Relaxed structures from a DFT study of these cases:
- Cl in place of one Sc atom 0.2 Å below the Al/Sc-terminated Al3Sc(111) surface
- Cl in place of one Sc atom 2.6 Å below the Al/Sc-terminated Al3Sc(111) surface
- Cl in place of one Sc atom 4.9 Å below the Al/Sc-terminated Al3Sc(111) surface

They can include metastable forms, forms that only their symmetry keeps from distorting, and reference structures, such as a clean host or a free molecule. Many lattices were held, and may come from another functional. Learned potentials proposed many of the starting structures, and made any amorphous part.

A slab (54 Al, 1 Cl and 17 Sc atoms), relaxed in rev-vdW-DF2 with the first 24 atoms held:
72
Lattice="10.0212 0 0 -5.0106 8.6786 0 0 0 25.3" pbc="T T F"
Sc 3.34 0 5.5
Al 8.351 0 5.5
Al 0.835 1.446 5.5
Al 5.846 1.446 5.5
Sc -1.67 2.893 5.5
Al 3.34 2.893 5.5
Al 0.835 4.339 5.5
Al 5.846 4.339 5.5
Al -1.67 5.786 5.5
Sc 3.34 5.786 5.5
Al -4.176 7.232 5.5
Al 0.835 7.232 5.5
Al 1.67 0 7.862
Sc 6.681 0 7.862
Al -0.835 1.446 7.862
Al 4.176 1.446 7.862
Sc 1.67 2.893 7.862
Al 6.681 2.893 7.862
Al -0.835 4.339 7.862
Al 4.175 4.339 7.862
Sc -3.34 5.786 7.862
Al 1.67 5.786 7.862
Al -0.835 7.232 7.862
Al 4.175 7.232 7.862
Sc 0.001 0.002 10.24
Al 5.017 0.005 10.24
Al 7.517 1.449 10.238
Al 2.506 1.454 10.24
Al 0.004 2.894 10.24
Al -2.506 4.342 10.24
Al 2.507 4.341 10.238
Sc 0.002 5.788 10.24
Al 5.013 5.787 10.24
Al -2.505 7.232 10.238
Al 2.504 7.236 10.24
Sc 5.013 2.897 10.252
Sc 3.346 0.01 12.618
Al 8.353 0.008 12.602
Al 0.843 1.448 12.598
Al 5.849 1.454 12.62
Sc -1.669 2.894 12.627
Al 3.346 2.9 12.621
Al 0.841 4.344 12.602
Al 5.853 4.351 12.617
Al -1.662 5.782 12.601
Sc 3.341 5.787 12.627
Al 0.832 7.24 12.598
Al 5.839 7.237 12.601
Sc 6.684 0.014 14.949
Sc 1.68 2.902 14.949
Sc -3.325 5.813 14.934
Al -0.823 1.467 14.99
Al -0.848 4.308 15.009
Al 1.682 5.807 14.991
Al -0.844 7.245 14.967
Al 4.154 7.205 15.01
Al -3.325 8.677 14.966
Al 4.185 1.462 15.1
Al 6.643 2.9 15.128
Al 4.2 4.31 15.128
Sc -0.005 5.789 17.283
Sc -5.005 8.676 17.283
Al 2.423 1.407 17.38
Al 7.643 1.511 17.352
Al -2.452 4.317 17.385
Al 2.498 4.48 17.352
Al 4.965 5.82 17.384
Al 0.009 8.587 17.38
Al 0.047 2.901 17.536
Al -2.496 7.247 17.46
Al 2.49 7.275 17.536
Cl 4.302 1.662 18.839

A slab (54 Al, 1 Cl and 17 Sc atoms), relaxed in rev-vdW-DF2 with the first 24 atoms held:
72
Lattice="10.0212 0 0 -5.0106 8.6786 0 0 0 25.3" pbc="T T F"
Sc 3.34 0 5.5
Al 8.351 0 5.5
Al 0.835 1.446 5.5
Al 5.846 1.446 5.5
Sc -1.67 2.893 5.5
Al 3.34 2.893 5.5
Al 0.835 4.339 5.5
Al 5.846 4.339 5.5
Al -1.67 5.786 5.5
Sc 3.34 5.786 5.5
Al -4.176 7.232 5.5
Al 0.835 7.232 5.5
Al 1.67 0 7.862
Sc 6.681 0 7.862
Al -0.835 1.446 7.862
Al 4.176 1.446 7.862
Sc 1.67 2.893 7.862
Al 6.681 2.893 7.862
Al -0.835 4.339 7.862
Al 4.175 4.339 7.862
Sc -3.34 5.786 7.862
Al 1.67 5.786 7.862
Al -0.835 7.232 7.862
Al 4.175 7.232 7.862
Sc 0.004 0.004 10.238
Al 5.021 0.005 10.237
Al 2.505 1.458 10.237
Al 7.518 1.451 10.233
Al 0.004 2.896 10.24
Al -2.507 4.345 10.243
Al 2.508 4.343 10.233
Sc 0.001 5.791 10.238
Al 5.016 5.787 10.243
Al -2.505 7.233 10.229
Al 2.506 7.237 10.24
Sc 5.011 2.893 10.255
Sc 3.343 0.004 12.606
Al 8.351 0.005 12.593
Al 0.83 1.44 12.604
Al 5.851 1.438 12.616
Al 3.331 2.893 12.616
Sc 8.338 2.902 12.628
Al 0.84 4.342 12.593
Al 5.838 4.327 12.641
Al -1.678 5.785 12.591
Sc 3.354 5.779 12.628
Al -4.172 7.225 12.591
Al 0.832 7.225 12.603
Sc 1.645 2.896 14.943
Sc 1.685 8.658 14.943
Al 1.714 0.016 14.989
Al 9.167 1.468 14.986
Al -0.835 4.358 14.953
Sc -3.323 5.815 14.951
Al 1.698 5.78 14.986
Al 4.191 7.242 14.953
Al -0.843 7.278 14.988
Al 4.196 1.482 15.086
Al 6.651 2.898 15.162
Al 4.195 4.316 15.162
Al 7.608 1.42 17.348
Al 2.436 4.406 17.348
Sc -0.008 5.797 17.263
Sc -4.997 8.678 17.263
Al 2.511 1.398 17.357
Al -2.422 4.318 17.414
Al 4.95 5.847 17.413
Al -0.046 8.659 17.357
Al -0.025 2.906 17.508
Al 2.53 7.217 17.508
Al -2.489 7.26 17.454
Cl 5.82 4.296 18.995

A slab (54 Al, 1 Cl and 17 Sc atoms), relaxed in rev-vdW-DF2 with the first 24 atoms held:
72
Lattice="10.0212 0 0 -5.0106 8.6786 0 0 0 25.3" pbc="T T F"
Sc 3.34 0 5.5
Al 8.351 0 5.5
Al 0.835 1.446 5.5
Al 5.846 1.446 5.5
Sc -1.67 2.893 5.5
Al 3.34 2.893 5.5
Al 0.835 4.339 5.5
Al 5.846 4.339 5.5
Al -1.67 5.786 5.5
Sc 3.34 5.786 5.5
Al -4.176 7.232 5.5
Al 0.835 7.232 5.5
Al 1.67 0 7.862
Sc 6.681 0 7.862
Al -0.835 1.446 7.862
Al 4.176 1.446 7.862
Sc 1.67 2.893 7.862
Al 6.681 2.893 7.862
Al -0.835 4.339 7.862
Al 4.175 4.339 7.862
Sc -3.34 5.786 7.862
Al 1.67 5.786 7.862
Al -0.835 7.232 7.862
Al 4.175 7.232 7.862
Sc 0 0.004 10.222
Al 2.504 1.448 10.234
Al 7.509 1.452 10.239
Al 0.002 2.9 10.241
Sc 5.009 2.891 10.241
Al 2.505 4.332 10.232
Sc 0.002 5.79 10.243
Al 5.017 5.782 10.241
Al -2.505 7.228 10.243
Al 2.506 7.237 10.233
Al 0.01 8.677 10.239
Al 7.51 4.342 10.26
Al 8.339 0.002 12.572
Al 0.839 1.452 12.582
Al 5.851 1.464 12.63
Al 3.345 2.883 12.616
Sc 8.356 2.879 12.634
Al 0.814 4.34 12.615
Sc 3.331 5.761 12.591
Al 0.832 7.216 12.632
Al 5.858 7.21 12.615
Sc -1.643 8.675 12.591
Al 5.86 4.374 12.687
Al -1.717 5.785 12.69
Al 4.113 7.225 14.845
Al 1.728 0.052 14.874
Al -0.835 1.449 15.021
Al 4.169 1.377 15.018
Sc 1.657 2.89 14.951
Al 6.697 2.954 15.035
Al 4.191 4.281 14.977
Al -0.905 4.358 15.04
Al 1.738 5.759 15.016
Al -0.836 7.196 15.016
Sc 1.684 8.674 14.963
Cl 6.227 6.352 15.948
Sc 5.024 2.794 17.331
Sc 0.074 5.724 17.328
Sc -4.946 8.565 17.252
Al 2.542 1.333 17.422
Al 2.592 7.134 17.436
Al 7.547 1.377 17.504
Al 0.039 2.818 17.465
Al 2.563 4.274 17.469
Al 0.044 8.61 17.486
Al 7.576 4.225 17.6
Al -2.348 7.238 18.025
Al 4.966 5.666 18.082

A slab (54 Al, 1 Cl and 17 Sc atoms), relaxed in rev-vdW-DF2 with the first 24 atoms held:
72
Lattice="10.0212 0 0 -5.0106 8.6786 0 0 0 25.3" pbc="T T F"
Sc 3.34 0 5.5
Al 8.351 0 5.5
Al 0.835 1.446 5.5
Al 5.846 1.446 5.5
Sc -1.67 2.893 5.5
Al 3.34 2.893 5.5
Al 0.835 4.339 5.5
Al 5.846 4.339 5.5
Al -1.67 5.786 5.5
Sc 3.34 5.786 5.5
Al -4.176 7.232 5.5
Al 0.835 7.232 5.5
Al 1.67 0 7.862
Sc 6.681 0 7.862
Al -0.835 1.446 7.862
Al 4.176 1.446 7.862
Sc 1.67 2.893 7.862
Al 6.681 2.893 7.862
Al -0.835 4.339 7.862
Al 4.175 4.339 7.862
Sc -3.34 5.786 7.862
Al 1.67 5.786 7.862
Al -0.835 7.232 7.862
Al 4.175 7.232 7.862
Sc 9.988 0 10.236
Sc 5.028 2.924 10.234
Sc 0.017 5.757 10.235
Al 2.516 1.421 10.267
Al 7.502 1.452 10.258
Al -0.005 2.88 10.257
Al -2.493 4.345 10.258
Al 2.517 4.33 10.258
Al 5.01 5.799 10.258
Al -2.496 7.248 10.269
Al 2.497 7.222 10.257
Al -0.027 8.675 10.267
Cl 3.353 0.016 12.635
Al 0.867 1.425 12.627
Al 5.812 1.427 12.632
Sc -1.67 2.892 12.646
Al 3.34 2.853 12.632
Al 0.823 4.346 12.629
Al 5.838 4.326 12.63
Al -1.671 5.823 12.629
Sc 3.34 5.785 12.646
Al 0.801 7.248 12.627
Al -4.143 7.251 12.629
Al 3.352 8.672 12.629
Al 4.156 1.411 15.031
Al 9.174 1.46 15.049
Sc 1.645 2.913 14.986
Al 6.702 2.868 15.043
Al 4.145 4.344 15.043
Sc 6.653 5.737 14.985
Al 1.689 5.781 15.049
Al -0.855 7.246 15.023
Al -3.317 8.667 15.022
Sc 1.701 8.666 14.987
Al -0.866 4.305 15.063
Al 4.162 7.188 15.063
Sc 5.016 2.9 17.361
Sc 0.003 5.759 17.372
Sc 4.988 8.667 17.372
Al 2.509 1.432 17.509
Al -0.033 2.875 17.535
Al -2.484 4.315 17.529
Al 4.982 5.79 17.528
Al -2.508 7.226 17.54
Al 2.508 7.193 17.535
Al -0.013 8.673 17.509
Al 7.509 1.472 17.557
Al 2.533 4.345 17.557

A slab (54 Al, 1 Cl and 17 Sc atoms), relaxed in rev-vdW-DF2 with the first 24 atoms held:
72
Lattice="10.0212 0 0 -5.0106 8.6786 0 0 0 25.3" pbc="T T F"
Sc 3.34 0 5.5
Al 8.351 0 5.5
Al 0.835 1.446 5.5
Al 5.846 1.446 5.5
Sc -1.67 2.893 5.5
Al 3.34 2.893 5.5
Al 0.835 4.339 5.5
Al 5.846 4.339 5.5
Al -1.67 5.786 5.5
Sc 3.34 5.786 5.5
Al -4.176 7.232 5.5
Al 0.835 7.232 5.5
Al 1.67 0 7.862
Sc 6.681 0 7.862
Al -0.835 1.446 7.862
Al 4.176 1.446 7.862
Sc 1.67 2.893 7.862
Al 6.681 2.893 7.862
Al -0.835 4.339 7.862
Al 4.175 4.339 7.862
Sc -3.34 5.786 7.862
Al 1.67 5.786 7.862
Al -0.835 7.232 7.862
Al 4.175 7.232 7.862
Al 2.516 1.431 10.238
Al 7.523 1.44 10.25
Al -0.003 2.893 10.219
Sc 5.044 2.894 10.219
Al 2.515 4.356 10.207
Sc 5 8.652 10.221
Al 4.97 0.002 10.316
Al -2.492 4.352 10.253
Sc 0.011 5.771 10.254
Al 5.025 5.776 10.256
Al 2.489 7.227 10.251
Al -2.483 7.267 10.313
Al 0.738 1.435 12.475
Al 3.376 2.977 12.453
Al 5.889 1.394 12.615
Sc -1.654 2.893 12.64
Al 0.853 4.305 12.626
Al 5.86 4.294 12.619
Al -1.665 5.842 12.639
Sc 3.332 5.774 12.637
Al 0.78 7.25 12.638
Al 5.868 7.173 12.62
Al 3.365 8.642 12.607
Cl 3.017 0.636 13.408
Sc 1.731 2.765 14.91
Al -0.776 1.374 15.003
Al 6.779 2.812 15.043
Al 4.204 4.237 14.997
Sc 6.699 5.638 14.957
Sc 1.788 8.579 14.952
Al -0.788 4.224 15.085
Al 1.733 5.678 15.076
Al -0.752 7.085 15.058
Al 4.182 7.098 15.057
Al 4.446 1.31 15.208
Al -3.38 8.399 15.182
Sc 5.055 2.855 17.363
Sc 0.055 5.682 17.408
Sc 5.01 8.615 17.365
Al 2.561 1.335 17.487
Al 0.043 2.824 17.503
Al -2.432 4.253 17.532
Al 2.538 4.259 17.535
Al 5.019 5.728 17.533
Al 2.538 7.121 17.532
Al 7.552 1.413 17.559
Al -2.464 7.139 17.576
Al 0.059 8.583 17.557
